Relaxed structures from a DFT study of Ru substituting for Ni at the Σ3 (112)[1-10] symmetric tilt grain boundary in CsCl-type NiAl

They can include metastable forms and reference structures, such as a clean host or a free molecule. Learned potentials proposed many of the starting structures, and made any amorphous part.

A slab (Al88Ni87Ru), relaxed in r2SCAN with the first 24 atoms held:
176
Lattice="8.0999 4.9602 0 -8.0999 4.9602 0 0 0 37.57" pbc="T T F"
Al -3.037 2.486 18.064
Al 1.013 2.486 18.064
Ni -7.087 4.933 18.107
Ni -3.037 4.933 18.107
Ni 1.013 4.933 18.107
Ni 5.063 4.933 18.107
Al -3.037 7.446 18.064
Al 1.013 7.446 18.064
Al -1.012 0.849 19.371
Ni -5.062 3.335 19.375
Ni -1.012 3.335 19.375
Ni 3.038 3.335 19.375
Al -5.062 5.809 19.371
Al -1.012 5.809 19.371
Al 3.038 5.809 19.371
Ni -1.012 8.295 19.375
Ni -7.087 4.955 20.629
Ni -3.037 4.955 20.629
Ni 1.013 4.955 20.629
Ni 5.063 4.955 20.629
Al -3.037 2.508 20.678
Al 1.013 2.507 20.678
Al -3.037 7.468 20.678
Al 1.013 7.468 20.678
Al -3.039 4.104 6.503
Al 1.011 4.104 6.503
Al 5.061 4.104 6.503
Al 1.011 9.064 6.503
Ni 1.011 1.575 6.651
Ni -3.039 6.535 6.651
Ni 1.011 6.535 6.651
Ni 5.061 6.535 6.651
Al -1.014 2.48 7.501
Al 3.036 2.48 7.501
Al -1.014 7.44 7.501
Al 3.036 7.44 7.501
Ni -5.064 4.982 7.604
Ni -1.014 4.982 7.604
Ni 3.036 4.982 7.604
Ni 7.086 4.982 7.604
Al 1.012 0.807 8.839
Ni -3.038 3.287 8.804
Ni 1.012 3.287 8.805
Ni 5.062 3.287 8.805
Al -3.038 5.768 8.839
Al 1.012 5.768 8.839
Al 5.062 5.768 8.839
Ni 1.012 8.248 8.805
Ni -1.012 1.683 9.946
Al -5.063 4.147 9.935
Al -1.013 4.147 9.935
Al 3.037 4.147 9.935
Ni -5.063 6.643 9.946
Ni -1.012 6.643 9.946
Ni 3.038 6.643 9.946
Al -1.013 9.107 9.935
Al -3.037 2.473 11.135
Al 1.012 2.473 11.135
Ni -7.087 4.943 11.144
Ni -3.037 4.943 11.144
Ni 1.013 4.943 11.144
Ni 5.063 4.943 11.144
Al -3.038 7.433 11.135
Al 1.013 7.433 11.135
Al -1.012 0.83 12.292
Ni -5.062 3.303 12.279
Ni -1.012 3.303 12.279
Ni 3.038 3.303 12.279
Al -5.062 5.79 12.292
Al -1.012 5.79 12.292
Al 3.038 5.79 12.292
Ni -1.012 8.263 12.279
Ni 1.013 1.666 13.48
Al -3.037 4.14 13.465
Al 1.013 4.14 13.465
Al 5.063 4.14 13.465
Ni -3.037 6.625 13.481
Ni 1.013 6.625 13.481
Ni 5.063 6.626 13.48
Al 1.013 9.1 13.465
Al -1.012 2.484 14.644
Al 3.038 2.484 14.644
Ni -5.062 4.968 14.627
Ni -1.012 4.968 14.628
Ni 3.038 4.968 14.627
Ni 7.088 4.968 14.628
Al -1.012 7.444 14.644
Al 3.038 7.444 14.644
Al 1.013 0.831 15.806
Ni -3.036 3.327 15.789
Ni 1.013 3.327 15.789
Ni 5.063 3.327 15.789
Al -3.037 5.791 15.806
Al 1.013 5.791 15.806
Al 5.063 5.791 15.806
Ni 1.014 8.287 15.789
Ni -1.012 1.651 17.017
Al -5.062 4.141 16.985
Al -1.012 4.141 16.985
Al 3.038 4.141 16.985
Ni -5.062 6.611 17.018
Ni -1.012 6.612 17.017
Ni 3.038 6.611 17.018
Al -1.012 9.101 16.985
Ni -1.012 1.673 21.712
Ni -5.064 6.628 21.727
Ni -1.012 6.629 21.724
Ni 3.04 6.628 21.727
Al -5.062 4.159 21.758
Al -1.012 4.158 21.753
Al 3.039 4.159 21.758
Al -1.012 9.122 21.763
Al 1.006 0.846 22.937
Al -3.038 5.807 22.929
Al 1.014 5.807 22.929
Al 5.07 5.806 22.937
Ni -3.034 3.345 22.955
Ni 1.01 3.345 22.955
Ni 5.062 3.343 22.959
Ni 1.014 8.303 22.959
Al -1.012 2.488 24.088
Al 3.033 2.504 24.095
Ni -5.063 4.99 24.106
Ni -1.012 4.979 24.1
Ni 3.039 4.99 24.106
Ni 7.088 4.967 24.134
Al -1.012 7.455 24.092
Al 3.043 7.465 24.095
Ni 1.011 1.682 25.274
Al -3.034 4.163 25.284
Al 1.01 4.163 25.283
Al 5.057 4.161 25.294
Ni -3.042 6.642 25.256
Ni 1.017 6.642 25.257
Ni 5.065 6.643 25.275
Al 1.019 9.121 25.295
Al -1.012 0.837 26.443
Ni -5.04 3.33 26.447
Ni -1.012 3.293 26.427
Ni 3.016 3.329 26.446
Al -5.062 5.814 26.437
Al -1.013 5.788 26.419
Al 3.037 5.814 26.437
Ni -1.012 8.258 26.442
Al -3.033 2.509 27.643
Al 1.008 2.509 27.643
Ni -7.077 5.017 27.635
Ni -3.043 5.001 27.631
Ni 1.018 5 27.631
Ni 5.052 5.017 27.635
Al -3.064 7.478 27.629
Al 1.039 7.478 27.629
Al -5.062 4.127 28.749
Al -1.012 4.102 28.743
Al 3.036 4.127 28.749
Al -1.013 9.12 28.739
Ni -1.013 1.651 28.782
Ni -5.079 6.608 28.779
Ru -1.013 6.614 28.798
Ni 3.053 6.607 28.78
Ni -3.039 3.325 29.994
Ni 1.013 3.324 29.993
Ni 5.058 3.335 29.985
Ni 1.014 8.295 29.985
Al 1.008 0.832 30.08
Al -3.06 5.779 30.099
Al 1.034 5.779 30.098
Al 5.066 5.791 30.08
Ni -5.083 4.878 30.938
Ni 3.057 4.878 30.937
Ni 7.087 4.903 30.948
Ni -1.013 4.864 30.956
Al -1.013 2.452 31.099
Al 3.036 2.452 31.088
Al -1.013 7.448 31.134
Al 3.037 7.412 31.088

A slab (Al88Ni87Ru), relaxed in r2SCAN with the first 24 atoms held:
176
Lattice="8.0999 4.9602 0 -8.0999 4.9602 0 0 0 37.57" pbc="T T F"
Al -3.037 2.486 18.064
Al 1.013 2.486 18.064
Ni -7.087 4.933 18.107
Ni -3.037 4.933 18.107
Ni 1.013 4.933 18.107
Ni 5.063 4.933 18.107
Al -3.037 7.446 18.064
Al 1.013 7.446 18.064
Al -1.012 0.849 19.371
Ni -5.062 3.335 19.375
Ni -1.012 3.335 19.375
Ni 3.038 3.335 19.375
Al -5.062 5.809 19.371
Al -1.012 5.809 19.371
Al 3.038 5.809 19.371
Ni -1.012 8.295 19.375
Ni -7.087 4.955 20.629
Ni -3.037 4.955 20.629
Ni 1.013 4.955 20.629
Ni 5.063 4.955 20.629
Al -3.037 2.508 20.678
Al 1.013 2.507 20.678
Al -3.037 7.468 20.678
Al 1.013 7.468 20.678
Al -3.039 4.105 6.503
Al 1.011 4.104 6.503
Al 5.061 4.104 6.503
Al 1.011 9.065 6.503
Ni 1.012 1.575 6.651
Ni -3.038 6.536 6.651
Ni 1.012 6.535 6.651
Ni 5.062 6.536 6.651
Al -1.013 2.481 7.501
Al 3.037 2.481 7.501
Al -1.013 7.441 7.501
Al 3.037 7.441 7.501
Ni -5.064 4.983 7.604
Ni -1.014 4.983 7.604
Ni 3.036 4.983 7.604
Ni 7.086 4.983 7.604
Al 1.012 0.808 8.839
Ni -3.037 3.288 8.805
Ni 1.013 3.288 8.805
Ni 5.063 3.288 8.805
Al -3.038 5.768 8.839
Al 1.012 5.768 8.839
Al 5.062 5.768 8.839
Ni 1.013 8.248 8.805
Ni -1.012 1.684 9.946
Al -5.062 4.147 9.935
Al -1.012 4.147 9.935
Al 3.038 4.147 9.935
Ni -5.062 6.644 9.946
Ni -1.012 6.644 9.946
Ni 3.038 6.644 9.946
Al -1.012 9.107 9.935
Al -3.037 2.473 11.135
Al 1.013 2.473 11.135
Ni -7.087 4.944 11.144
Ni -3.037 4.944 11.144
Ni 1.013 4.944 11.144
Ni 5.063 4.944 11.144
Al -3.037 7.433 11.135
Al 1.013 7.433 11.135
Al -1.012 0.83 12.292
Ni -5.062 3.304 12.279
Ni -1.012 3.304 12.279
Ni 3.038 3.303 12.279
Al -5.062 5.79 12.292
Al -1.012 5.79 12.292
Al 3.038 5.79 12.292
Ni -1.012 8.264 12.279
Ni 1.013 1.666 13.48
Al -3.037 4.141 13.465
Al 1.013 4.141 13.465
Al 5.063 4.141 13.465
Ni -3.037 6.626 13.48
Ni 1.013 6.626 13.48
Ni 5.063 6.626 13.48
Al 1.013 9.101 13.465
Al -1.012 2.484 14.644
Al 3.038 2.484 14.644
Ni -5.062 4.968 14.628
Ni -1.011 4.969 14.628
Ni 3.038 4.968 14.628
Ni 7.088 4.968 14.628
Al -1.012 7.445 14.644
Al 3.038 7.444 14.644
Al 1.013 0.831 15.806
Ni -3.036 3.327 15.788
Ni 1.014 3.327 15.789
Ni 5.063 3.327 15.788
Al -3.037 5.791 15.806
Al 1.013 5.791 15.806
Al 5.063 5.791 15.806
Ni 1.014 8.288 15.789
Ni -1.012 1.651 17.018
Al -5.062 4.141 16.985
Al -1.012 4.141 16.985
Al 3.038 4.141 16.985
Ni -5.062 6.612 17.018
Ni -1.012 6.612 17.018
Ni 3.038 6.612 17.018
Al -1.012 9.101 16.985
Ni -1.013 1.669 21.722
Ni -5.062 6.629 21.723
Ni -1.012 6.629 21.724
Ni 3.039 6.63 21.722
Al -5.062 4.16 21.755
Al -1.011 4.16 21.756
Al 3.038 4.16 21.758
Al -1.012 9.121 21.757
Al 1.012 0.851 22.933
Ni -3.037 3.351 22.949
Al -3.037 5.812 22.93
Al 1.015 5.811 22.933
Al 5.063 5.812 22.935
Ni 1.012 3.348 22.958
Ni 5.064 3.35 22.96
Ni 1.015 8.308 22.959
Al -1.015 2.501 24.089
Al 3.037 2.504 24.089
Ni -5.06 4.99 24.102
Ni -1.012 4.99 24.102
Ni 3.04 4.989 24.108
Ni 7.087 4.988 24.108
Al -1.011 7.464 24.089
Al 3.041 7.461 24.089
Ni 1.012 1.692 25.271
Al -3.036 4.164 25.277
Al 1.009 4.173 25.289
Al 5.063 4.167 25.296
Ni -3.037 6.647 25.267
Ni 5.063 6.642 25.28
Ni 1.015 6.652 25.271
Al 1.017 9.133 25.29
Al -1.01 0.847 26.44
Ni -5.054 3.313 26.425
Ni -1.02 3.313 26.424
Ni 3.03 3.314 26.428
Al -5.061 5.81 26.428
Al -1.013 5.809 26.428
Al 3.036 5.808 26.44
Ni -1.003 8.275 26.428
Al -3.037 2.51 27.636
Al 1.004 2.526 27.63
Ni -7.069 5.031 27.64
Ni -3.037 5.001 27.611
Ni 0.996 5.032 27.64
Ni 5.063 5.014 27.646
Al -3.037 7.469 27.625
Al 1.022 7.486 27.63
Al -5.048 4.14 28.727
Al -1.025 4.14 28.726
Al 3.02 4.148 28.735
Al -0.994 9.107 28.735
Ni -1.021 1.668 28.773
Ni -5.073 6.616 28.76
Ni -1.003 6.615 28.76
Ni 3.046 6.629 28.773
Ni -3.038 3.339 29.984
Ru 5.063 3.313 30.008
Ni 0.995 3.367 29.956
Ni 1.03 8.328 29.957
Al 1.02 0.87 30.06
Al -3.037 5.776 30.079
Al 1.006 5.83 30.06
Al 5.062 5.816 30.129
Ni -5.08 4.886 30.92
Ni -0.993 4.886 30.919
Ni 2.995 4.932 30.937
Ni 7.13 4.933 30.936
Al -0.997 2.471 31.084
Al 2.995 2.472 31.088
Al -0.969 7.432 31.087
Al 3.022 7.43 31.084

A slab (Al88Ni87Ru), relaxed in r2SCAN with the first 24 atoms held:
176
Lattice="8.0999 4.9602 0 -8.0999 4.9602 0 0 0 37.57" pbc="T T F"
Al -3.037 2.486 18.064
Al 1.013 2.486 18.064
Ni -7.087 4.933 18.107
Ni -3.037 4.933 18.107
Ni 1.013 4.933 18.107
Ni 5.063 4.933 18.107
Al -3.037 7.446 18.064
Al 1.013 7.446 18.064
Al -1.012 0.849 19.371
Ni -5.062 3.335 19.375
Ni -1.012 3.335 19.375
Ni 3.038 3.335 19.375
Al -5.062 5.809 19.371
Al -1.012 5.809 19.371
Al 3.038 5.809 19.371
Ni -1.012 8.295 19.375
Ni -7.087 4.955 20.629
Ni -3.037 4.955 20.629
Ni 1.013 4.955 20.629
Ni 5.063 4.955 20.629
Al -3.037 2.508 20.678
Al 1.013 2.507 20.678
Al -3.037 7.468 20.678
Al 1.013 7.468 20.678
Al -3.038 4.038 6.46
Al 1.017 4.086 6.495
Al 5.061 4.1 6.466
Ru -3.039 6.534 6.481
Al 1.007 9.046 6.495
Ni 1.024 1.555 6.641
Ni 1 6.515 6.641
Ni 5.062 6.511 6.663
Al -1.004 2.458 7.501
Al 3.037 2.465 7.521
Al -1.014 7.424 7.52
Al 3.028 7.418 7.501
Ni -5.083 4.94 7.601
Ni -0.994 4.94 7.601
Ni 3.035 4.975 7.614
Ni 7.088 4.974 7.614
Al 1.014 0.799 8.839
Ni -3.038 3.286 8.796
Ni 1.011 3.278 8.799
Ni 5.062 3.305 8.797
Al -3.038 5.785 8.786
Al 1.01 5.76 8.839
Al 5.062 5.766 8.847
Ni 1.012 8.239 8.798
Ni -1.011 1.68 9.949
Al -5.064 4.142 9.932
Al -1.011 4.142 9.933
Al 3.031 4.139 9.94
Ni 3.035 6.64 9.949
Al -1.007 9.1 9.94
Ni -5.069 6.633 9.965
Ni -1.007 6.634 9.965
Al -3.038 2.472 11.133
Al 1.01 2.475 11.139
Ni 5.063 4.931 11.132
Ni -3.037 4.953 11.107
Al -3.038 7.431 11.129
Al 1.015 7.435 11.139
Ni -7.088 4.947 11.151
Ni 1.014 4.947 11.151
Al -1.016 0.829 12.293
Ni -5.058 3.304 12.277
Ni -1.016 3.304 12.277
Ni 3.038 3.304 12.287
Al -5.059 5.787 12.294
Al -1.015 5.788 12.294
Al 3.042 5.789 12.292
Ni -1.012 8.264 12.287
Ni 1.014 1.662 13.482
Al -3.037 4.144 13.455
Al 1.011 4.138 13.467
Al 5.063 4.143 13.464
Ni -3.037 6.628 13.478
Ni 1.012 6.622 13.482
Ni 5.063 6.632 13.482
Al 1.015 9.099 13.467
Al -1.013 2.484 14.643
Al 3.039 2.483 14.646
Ni -5.058 4.967 14.627
Ni -1.015 4.967 14.627
Ni 3.038 4.968 14.628
Ni 7.088 4.968 14.628
Al -1.013 7.444 14.646
Al 3.039 7.444 14.644
Al 1.014 0.829 15.807
Ni -3.036 3.331 15.789
Ni 1.013 3.324 15.788
Ni 5.063 3.329 15.791
Al -3.037 5.792 15.806
Al 1.012 5.789 15.807
Al 5.063 5.792 15.806
Ni 1.014 8.284 15.788
Ni -1.012 1.65 17.016
Al -5.062 4.141 16.985
Al -1.012 4.141 16.985
Al 3.038 4.141 16.985
Ni -5.062 6.611 17.018
Ni -1.012 6.611 17.018
Ni 3.037 6.61 17.016
Al -1.012 9.101 16.985
Ni -1.012 1.669 21.723
Ni -5.062 6.629 21.723
Ni -1.012 6.629 21.723
Ni 3.038 6.629 21.723
Al -5.062 4.16 21.757
Al -1.012 4.16 21.757
Al 3.038 4.16 21.757
Al -1.012 9.12 21.757
Al 1.013 0.85 22.933
Al -3.037 5.81 22.933
Al 1.013 5.81 22.933
Al 5.063 5.81 22.933
Ni -3.037 3.346 22.957
Ni 1.014 3.346 22.956
Ni 5.063 3.346 22.957
Ni 1.013 8.306 22.957
Al -1.012 2.503 24.09
Al 3.038 2.503 24.09
Ni -5.061 4.99 24.106
Ni -1.012 4.99 24.106
Ni 3.038 4.989 24.106
Ni 7.088 4.989 24.106
Al -1.012 7.463 24.09
Al 3.038 7.463 24.09
Ni 1.013 1.688 25.272
Al -3.037 4.168 25.287
Al 1.013 4.168 25.287
Al 5.063 4.168 25.287
Ni -3.037 6.648 25.272
Ni 1.013 6.648 25.272
Ni 5.063 6.648 25.272
Al 1.013 9.128 25.287
Al -1.012 0.848 26.434
Ni -5.062 3.313 26.431
Ni -1.012 3.313 26.431
Ni 3.038 3.313 26.431
Al -5.062 5.808 26.434
Al -1.012 5.808 26.434
Al 3.038 5.808 26.434
Ni -1.012 8.273 26.431
Al -3.037 2.52 27.634
Al 1.013 2.52 27.634
Ni -7.087 5.018 27.626
Ni -3.037 5.018 27.626
Ni 1.013 5.018 27.626
Ni 5.063 5.018 27.626
Al -3.037 7.48 27.634
Al 1.013 7.48 27.634
Al -5.062 4.144 28.73
Al -1.012 4.144 28.73
Al 3.037 4.144 28.73
Al -1.012 9.104 28.73
Ni -1.012 1.664 28.764
Ni -5.062 6.624 28.764
Ni -1.012 6.625 28.764
Ni 3.038 6.625 28.763
Ni -3.038 3.357 29.967
Ni 1.012 3.357 29.967
Ni 5.062 3.357 29.967
Ni 1.012 8.318 29.967
Al 1.012 0.856 30.068
Al -3.038 5.816 30.068
Al 1.012 5.816 30.068
Al 5.062 5.816 30.068
Ni -5.063 4.912 30.918
Ni -1.013 4.912 30.918
Ni 3.037 4.912 30.918
Ni 7.087 4.912 30.918
Al -1.013 2.481 31.067
Al 3.037 2.481 31.067
Al -1.013 7.441 31.067
Al 3.037 7.441 31.067
